Relaxed structures: Pnma Ca3SiO(001) on F-43m InSb(110)

1 cell of Ca3SiO(001) on 2 of InSb(110), with [100] along [001]; the film is strained by −1.5% and −1.6% in the plane and +0.9% along its normal. The learned potential PET-MAD placed the film on the substrate, for up to three pairs of terminations. DFT then relaxed up to 6 Å on each side of the interface, with the rest of the substrate held and the rest of the film rigid, and the same atoms of each slab alone.

The interface (42 Ca, 20 In, 14 O, 20 Sb and 14 Si atoms), relaxed in r2SCAN+rVV10:
110
Lattice="0 6.5275 0 -9.2313 0 0 0 0 60.48" pbc="T T F"
Sb -4.616 5.098 7.675
Sb 0 5.098 7.675
In -6.927 3.734 8.492
In -2.311 3.734 8.492
In -9.225 6.472 10.175
In -4.609 6.472 10.175
Sb -6.917 1.583 10.27
Sb -2.302 1.583 10.27
In -6.923 3.264 12.544
In -2.308 3.264 12.544
Sb -4.616 4.896 12.544
Sb 0 4.896 12.544
In -4.616 0 14.852
In 0 0 14.852
Sb -6.923 1.632 14.852
Sb -2.308 1.632 14.852
In -6.923 3.264 17.16
In -2.308 3.264 17.16
Sb -4.616 4.896 17.16
Sb 0 4.896 17.16
In -4.616 0 19.468
In 0 0 19.468
Sb -6.923 1.632 19.468
Sb -2.308 1.632 19.468
In -6.923 3.264 21.775
In -2.308 3.264 21.775
Sb -4.616 4.896 21.775
Sb 0 4.896 21.775
In -4.616 0 24.083
In 0 0 24.083
Sb -6.923 1.632 24.083
Sb -2.308 1.632 24.083
In -6.961 3.335 26.285
In -2.288 3.332 26.286
Sb -4.624 4.953 26.484
Sb -0.01 5.027 26.562
Sb -6.903 1.779 28.587
Sb -2.367 1.78 28.59
In -4.639 0.08 28.887
In -0.022 0.23 29.004
Ca -7.003 4.561 30.094
Ca -2.296 4.565 30.093
Ca -4.652 2.496 31.171
Ca -0.039 2.536 31.51
Si -4.65 5.772 31.535
Si -0.034 5.803 31.606
O -6.944 2.805 31.688
O -2.364 2.805 31.689
Ca -6.853 0.975 33.002
Ca -2.454 0.979 33.009
Ca -6.826 4.191 33.356
Ca -2.482 4.195 33.352
Ca -0.037 6.011 34.665
Si -4.653 2.674 34.917
Si -0.039 2.723 34.852
O -6.961 6 34.865
O -2.345 5.998 34.865
Ca -4.654 6.047 35.104
Ca -2.189 1.14 36.496
Ca -7.12 1.151 36.489
Ca -7.117 4.414 36.583
Ca -2.187 4.403 36.576
Ca -4.653 2.734 37.979
O -6.96 2.731 38.214
O -2.345 2.732 38.213
Si -4.652 5.978 38.201
Si -0.04 6.012 38.225
Ca -0.036 2.728 38.449
Ca -6.798 1.048 39.845
Ca -2.496 1.058 39.851
Ca -6.799 4.313 39.942
Ca -2.5 4.322 39.935
Ca -0.037 5.991 41.336
Si -4.652 2.715 41.583
Si -0.042 2.747 41.558
O -6.961 5.995 41.571
O -2.345 5.994 41.571
Ca -4.653 5.998 41.806
Ca -2.189 1.14 43.211
Ca -7.12 1.151 43.203
Ca -7.117 4.414 43.297
Ca -2.187 4.403 43.291
Ca -4.653 2.734 44.694
O -6.96 2.731 44.928
O -2.345 2.732 44.928
Si -4.652 5.978 44.915
Si -0.04 6.012 44.94
Ca -0.036 2.728 45.163
Ca -6.798 1.048 46.559
Ca -2.496 1.058 46.565
Ca -2.5 4.322 46.65
Ca -6.799 4.313 46.657
Ca -0.035 5.928 48.113
Si -0.039 2.785 48.235
Si -4.652 2.749 48.284
O -6.949 5.994 48.25
O -2.357 5.995 48.251
Ca -4.651 5.996 48.445
Ca -7.085 1.257 49.76
Ca -2.22 1.255 49.763
Ca -7.006 4.461 50.131
Ca -2.294 4.459 50.128
Si -4.654 6.067 51.444
Si -0.037 6.087 51.387
O -6.989 2.543 51.666
O -2.324 2.543 51.667
Ca -4.654 2.813 51.654
Ca -0.038 2.921 51.876
Ca -6.964 0.552 52.854
Ca -2.341 0.55 52.855

The strained slab of Pnma Ca3SiO(001) alone (42 Ca, 14 O and 14 Si atoms), relaxed in r2SCAN+rVV10:
70
Lattice="0 6.5275 0 -9.2313 0 0 0 0 35.84" pbc="T T F"
Ca -6.978 4.957 6.63
Ca -2.344 4.956 6.628
Ca -4.661 2.604 7.674
Ca -0.045 2.671 7.84
O -6.952 2.972 7.827
O -2.369 2.972 7.826
Si -0.045 5.966 8.044
Si -4.66 5.946 8.059
Ca -6.918 1.051 9.367
Ca -2.403 1.053 9.369
Ca -6.866 4.251 9.716
Ca -2.454 4.253 9.713
Ca -0.043 6.038 11.055
Si -4.659 2.715 11.229
Si -0.044 2.749 11.18
O -6.977 6.041 11.231
O -2.341 6.039 11.23
Ca -4.659 6.086 11.387
Ca -7.125 1.19 12.838
Ca -2.193 1.179 12.845
Ca -2.192 4.442 12.926
Ca -7.121 4.453 12.932
Ca -4.658 2.773 14.329
O -6.965 2.77 14.563
O -2.35 2.77 14.562
Si -4.657 6.017 14.55
Si -0.045 6.051 14.575
Ca -0.04 2.767 14.798
Ca -6.803 1.087 16.194
Ca -2.501 1.097 16.2
Ca -6.803 4.351 16.291
Ca -2.504 4.361 16.285
Ca -0.041 6.03 17.686
Si -4.657 2.754 17.932
Si -0.046 2.786 17.907
O -6.965 6.034 17.92
O -2.349 6.033 17.92
Ca -4.657 6.037 18.155
Ca -7.125 1.19 19.553
Ca -2.193 1.179 19.56
Ca -2.192 4.442 19.64
Ca -7.121 4.453 19.646
Ca -4.658 2.773 21.043
O -6.965 2.77 21.278
O -2.35 2.77 21.277
Si -4.657 6.017 21.265
Si -0.045 6.051 21.289
Ca -0.04 2.767 21.512
Ca -6.803 1.087 22.908
Ca -2.501 1.097 22.914
Ca -6.803 4.351 23.006
Ca -2.504 4.361 22.999
Ca -0.039 5.967 24.462
Si -4.657 2.788 24.634
Si -0.044 2.824 24.584
O -6.954 6.032 24.599
O -2.361 6.034 24.6
Ca -4.655 6.035 24.794
Ca -7.09 1.296 26.109
Ca -2.224 1.294 26.112
Ca -7.01 4.5 26.481
Ca -2.299 4.498 26.477
Si -0.042 6.126 27.737
Si -4.659 6.106 27.794
O -6.993 2.582 28.015
O -2.328 2.582 28.017
Ca -4.658 2.852 28.004
Ca -0.043 2.96 28.225
Ca -6.968 0.591 29.203
Ca -2.345 0.589 29.204

The interface (42 Ca, 20 In, 14 O, 20 Sb and 14 Si atoms), relaxed in r2SCAN+rVV10:
110
Lattice="0 6.5275 0 -9.2313 0 0 0 0 60.48" pbc="T T F"
Sb -4.616 5.098 7.663
Sb 0 5.098 7.663
In -6.927 3.734 8.48
In -2.311 3.734 8.48
In -9.225 6.472 10.164
In -4.609 6.472 10.164
Sb -6.917 1.583 10.258
Sb -2.302 1.583 10.258
In -6.923 3.264 12.532
In -2.308 3.264 12.532
Sb -4.616 4.896 12.532
Sb 0 4.896 12.532
In -4.616 0 14.84
In 0 0 14.84
Sb -6.923 1.632 14.84
Sb -2.308 1.632 14.84
In -6.923 3.264 17.148
In -2.308 3.264 17.148
Sb -4.616 4.896 17.148
Sb 0 4.896 17.148
In -4.616 0 19.456
In 0 0 19.456
Sb -6.923 1.632 19.456
Sb -2.308 1.632 19.456
In -6.923 3.264 21.763
In -2.308 3.264 21.763
Sb -4.616 4.896 21.763
Sb 0 4.896 21.763
In -4.616 0 24.071
In 0 0 24.071
Sb -6.923 1.632 24.071
Sb -2.308 1.632 24.071
In -6.891 3.333 26.274
In -2.337 3.332 26.275
Sb -9.23 4.95 26.471
Sb -4.613 5.029 26.552
Sb -6.958 1.778 28.576
Sb -2.262 1.777 28.578
In -9.224 0.077 28.871
In -4.609 0.23 28.997
Ca -6.867 4.564 30.075
Ca -2.343 4.566 30.073
Ca -9.22 2.48 31.152
Ca -4.602 2.528 31.499
Si -9.22 5.781 31.524
Si -4.604 5.803 31.6
O -6.93 2.804 31.676
O -2.276 2.805 31.677
Ca -7.019 1.01 33.043
Ca -2.187 1.014 33.049
Ca -7.056 4.222 33.311
Ca -2.149 4.226 33.307
Ca -4.603 6.019 34.661
Si -4.602 2.691 34.842
Si -9.22 2.677 34.913
O -6.911 5.987 34.866
O -2.294 5.986 34.867
Ca -9.218 6.052 35.11
Ca -6.754 4.327 36.496
Ca -2.454 4.317 36.489
Ca -6.752 1.064 36.577
Ca -2.45 1.053 36.583
Ca -9.218 2.733 37.98
O -6.91 2.736 38.214
O -2.294 2.736 38.214
Si -9.217 6.017 38.201
Si -4.605 5.983 38.226
Ca -4.601 2.739 38.449
Ca -2.132 4.419 39.845
Ca -7.065 1.145 39.936
Ca -2.133 1.155 39.942
Ca -7.061 4.409 39.851
Ca -4.602 6.004 41.337
Si -4.607 2.72 41.558
Si -9.217 2.752 41.583
O -6.91 6 41.571
O -2.295 6 41.571
Ca -9.218 5.996 41.806
Ca -6.754 4.327 43.211
Ca -2.454 4.317 43.204
Ca -6.752 1.064 43.291
Ca -2.45 1.053 43.297
Ca -9.218 2.733 44.694
O -6.91 2.736 44.928
O -2.294 2.736 44.929
Si -9.217 6.017 44.916
Si -4.605 5.983 44.94
Ca -4.601 2.739 45.163
Ca -7.065 1.145 46.65
Ca -7.061 4.409 46.565
Ca -2.132 4.419 46.559
Ca -2.133 1.155 46.657
Ca -4.6 5.936 48.107
Si -4.604 2.783 48.24
O -6.921 6.013 48.25
O -2.284 6.016 48.25
Si -9.218 2.782 48.289
Ca -9.215 5.988 48.445
Ca -6.782 1.24 49.799
Ca -2.421 1.24 49.8
Ca -6.856 4.44 50.098
Ca -2.345 4.441 50.096
Si -9.221 6.064 51.444
Si -4.603 6.076 51.388
O -6.887 2.541 51.682
O -2.323 2.541 51.683
Ca -9.22 2.833 51.669
Ca -4.604 2.937 51.9
Ca -6.911 0.537 52.866
Ca -2.298 0.536 52.867

The strained slab of Pnma Ca3SiO(001) alone (42 Ca, 14 O and 14 Si atoms), relaxed in r2SCAN+rVV10:
70
Lattice="0 6.5275 0 -9.2313 0 0 0 0 35.84" pbc="T T F"
Ca -6.898 4.971 6.615
Ca -2.303 4.972 6.614
Ca -9.216 2.589 7.644
Ca -4.6 2.659 7.819
O -6.927 2.978 7.807
O -2.275 2.978 7.806
Si -4.6 5.971 8.042
Si -9.216 5.959 8.054
Ca -6.96 1.072 9.399
Ca -2.241 1.073 9.402
Ca -7.016 4.267 9.677
Ca -2.184 4.269 9.674
Ca -4.599 6.042 11.052
Si -9.216 2.715 11.224
Si -4.599 2.721 11.172
O -6.897 6.024 11.23
O -2.301 6.022 11.23
Ca -9.214 6.086 11.389
Ca -2.449 4.35 12.838
Ca -6.749 4.36 12.845
Ca -6.747 1.097 12.925
Ca -2.446 1.086 12.932
Ca -9.213 2.767 14.328
Si -9.212 6.05 14.55
O -6.905 2.769 14.562
O -2.289 2.77 14.563
Si -4.6 6.016 14.574
Ca -4.596 2.772 14.797
Ca -7.056 4.442 16.2
Ca -2.127 4.452 16.194
Ca -7.06 1.178 16.284
Ca -2.128 1.188 16.291
Ca -4.597 6.037 17.685
Si -9.213 2.786 17.932
Si -4.602 2.753 17.907
O -6.905 6.034 17.92
O -2.29 6.033 17.919
Ca -9.213 6.03 18.155
Ca -6.747 1.097 19.64
Ca -2.446 1.086 19.646
Ca -2.449 4.35 19.552
Ca -6.749 4.36 19.559
Ca -9.213 2.767 21.043
O -6.905 2.769 21.276
O -2.289 2.77 21.277
Si -9.212 6.05 21.264
Si -4.6 6.016 21.288
Ca -4.596 2.772 21.512
Ca -7.056 4.442 22.914
Ca -2.127 4.452 22.908
Ca -7.06 1.178 22.998
Ca -2.128 1.188 23.005
Ca -4.595 5.969 24.456
Si -9.213 2.815 24.638
Si -4.599 2.817 24.588
O -6.916 6.047 24.599
O -2.279 6.049 24.598
Ca -9.21 6.022 24.793
Ca -6.777 1.274 26.147
Ca -2.416 1.274 26.148
Ca -6.851 4.474 26.446
Ca -2.34 4.474 26.444
Si -4.598 6.109 27.737
Si -9.216 6.097 27.792
O -6.882 2.574 28.031
O -2.318 2.574 28.031
Ca -9.215 2.867 28.018
Ca -4.599 2.971 28.248
Ca -6.906 0.57 29.214
Ca -2.293 0.569 29.216

The interface (42 Ca, 20 In, 14 O, 20 Sb and 14 Si atoms), relaxed in r2SCAN+rVV10:
110
Lattice="0 6.5275 0 -9.2313 0 0 0 0 60.48" pbc="T T F"
Sb -4.616 5.098 7.67
Sb 0 5.098 7.67
In -6.927 3.734 8.487
In -2.311 3.734 8.487
In -9.225 6.472 10.171
In -4.609 6.472 10.171
Sb -6.917 1.583 10.265
Sb -2.302 1.583 10.265
In -6.923 3.264 12.539
In -2.308 3.264 12.539
Sb -4.616 4.896 12.539
Sb 0 4.896 12.539
In -4.616 0 14.847
In 0 0 14.847
Sb -6.923 1.632 14.847
Sb -2.308 1.632 14.847
In -6.923 3.264 17.155
In -2.308 3.264 17.155
Sb -4.616 4.896 17.155
Sb 0 4.896 17.155
In -4.616 0 19.463
In 0 0 19.463
Sb -6.923 1.632 19.463
Sb -2.308 1.632 19.463
In -6.923 3.264 21.771
In -2.308 3.264 21.771
Sb -4.616 4.896 21.771
Sb 0 4.896 21.771
In -4.616 0 24.078
In 0 0 24.078
Sb -6.923 1.632 24.078
Sb -2.308 1.632 24.078
In -6.956 3.335 26.279
In -2.283 3.334 26.28
Sb -4.619 4.954 26.48
Sb -0.004 5.028 26.557
Sb -6.892 1.781 28.583
Sb -2.355 1.781 28.583
In -4.625 0.082 28.882
In -0.009 0.232 28.997
Ca -6.981 4.565 30.086
Ca -2.276 4.566 30.086
Ca -4.63 2.499 31.166
Ca -0.014 2.539 31.502
Si -4.628 5.775 31.529
Si -0.013 5.805 31.599
O -6.92 2.808 31.681
O -2.339 2.807 31.681
Ca -6.83 0.979 32.997
Ca -2.429 0.98 32.999
Ca -6.803 4.195 33.348
Ca -2.457 4.196 33.346
Ca -0.014 6.014 34.658
Si -0.015 2.726 34.845
Si -4.63 2.677 34.909
O -6.938 6.003 34.857
O -2.321 6.001 34.857
Ca -4.63 6.05 35.095
Ca -2.165 1.143 36.488
Ca -7.097 1.154 36.481
Ca -7.093 4.417 36.575
Ca -2.163 4.407 36.568
Ca -4.63 2.737 37.971
O -6.937 2.734 38.206
O -2.321 2.735 38.205
Si -4.628 5.981 38.193
Si -0.016 6.015 38.217
Ca -0.012 2.731 38.441
Ca -6.774 1.052 39.837
Ca -2.472 1.062 39.843
Ca -6.775 4.316 39.934
Ca -2.476 4.326 39.927
Ca -0.013 5.994 41.328
Si -4.629 2.718 41.575
Si -0.018 2.751 41.55
O -6.937 5.998 41.563
O -2.321 5.998 41.563
Ca -4.629 6.002 41.798
Ca -2.165 1.143 43.203
Ca -7.097 1.154 43.195
Ca -7.093 4.417 43.289
Ca -2.163 4.407 43.283
Ca -4.63 2.737 44.686
O -6.937 2.734 44.92
O -2.321 2.735 44.92
Si -4.628 5.981 44.907
Si -0.016 6.015 44.932
Ca -0.012 2.731 45.155
Ca -6.774 1.052 46.551
Ca -2.472 1.062 46.557
Ca -6.775 4.316 46.648
Ca -2.476 4.326 46.642
Ca -0.013 5.998 48.095
Si -0.011 2.741 48.248
O -6.926 6.008 48.236
O -2.333 5.977 48.239
Si -4.631 2.722 48.284
Ca -4.626 6.006 48.427
Ca -2.217 1.191 49.772
Ca -7.038 4.307 49.807
Ca -7 1.105 50.06
Ca -2.257 4.387 50.105
Si -4.636 6.005 51.415
Si -0.013 6.009 51.39
O -2.309 2.427 51.689
Ca -4.636 2.728 51.663
O -6.955 3.055 51.699
Ca -0.01 2.728 51.845
Ca -2.337 0.411 52.85
Ca -6.928 5.081 52.863

The strained slab of Pnma Ca3SiO(001) alone (42 Ca, 14 O and 14 Si atoms), relaxed in r2SCAN+rVV10:
70
Lattice="0 6.5275 0 -9.2313 0 0 0 0 35.84" pbc="T T F"
Ca -6.95 4.96 6.62
Ca -2.312 4.96 6.619
Ca -4.631 2.606 7.659
Ca -0.015 2.674 7.831
O -6.922 2.977 7.816
O -2.34 2.977 7.816
Si -4.631 5.95 8.047
Si -0.016 5.969 8.036
Ca -6.887 1.055 9.357
Ca -2.375 1.057 9.359
Ca -6.835 4.253 9.707
Ca -2.425 4.255 9.705
Ca -0.014 6.043 11.045
Si -4.629 2.72 11.221
Si -0.014 2.753 11.171
O -6.947 6.043 11.22
O -2.312 6.042 11.22
Ca -4.629 6.09 11.378
Ca -7.095 1.193 12.829
Ca -2.164 1.183 12.837
Ca -2.162 4.446 12.917
Ca -7.092 4.457 12.923
Ca -4.628 2.776 14.32
Si -4.627 6.021 14.541
O -6.935 2.773 14.555
O -2.32 2.774 14.554
Si -0.015 6.054 14.566
Ca -0.01 2.77 14.789
Ca -6.773 1.091 16.185
Ca -2.471 1.101 16.191
Ca -6.774 4.355 16.282
Ca -2.475 4.365 16.276
Ca -0.011 6.033 17.677
Si -4.627 2.757 17.923
Si -0.017 2.79 17.898
O -6.936 6.038 17.911
O -2.32 6.037 17.912
Ca -4.628 6.041 18.146
Ca -7.095 1.193 19.544
Ca -2.164 1.183 19.551
Ca -2.162 4.446 19.631
Ca -7.092 4.457 19.638
Ca -4.628 2.776 21.034
O -6.935 2.773 21.269
O -2.32 2.774 21.268
Si -4.627 6.021 21.256
Si -0.015 6.054 21.28
Ca -0.01 2.77 21.503
Ca -6.773 1.091 22.899
Ca -2.471 1.101 22.905
Ca -6.774 4.355 22.997
Ca -2.475 4.365 22.99
Ca -0.011 6.037 24.443
Si -4.63 2.762 24.633
Si -0.01 2.781 24.596
O -6.925 6.047 24.584
O -2.331 6.016 24.588
Ca -4.624 6.045 24.775
Ca -2.216 1.23 26.12
Ca -7.037 4.346 26.155
Ca -6.999 1.144 26.408
Ca -2.256 4.426 26.454
Si -0.012 6.048 27.739
Si -4.635 6.044 27.764
O -2.307 2.466 28.037
Ca -4.635 2.767 28.011
O -6.954 3.094 28.047
Ca -0.009 2.767 28.194
Ca -2.335 0.45 29.199
Ca -6.927 5.12 29.211
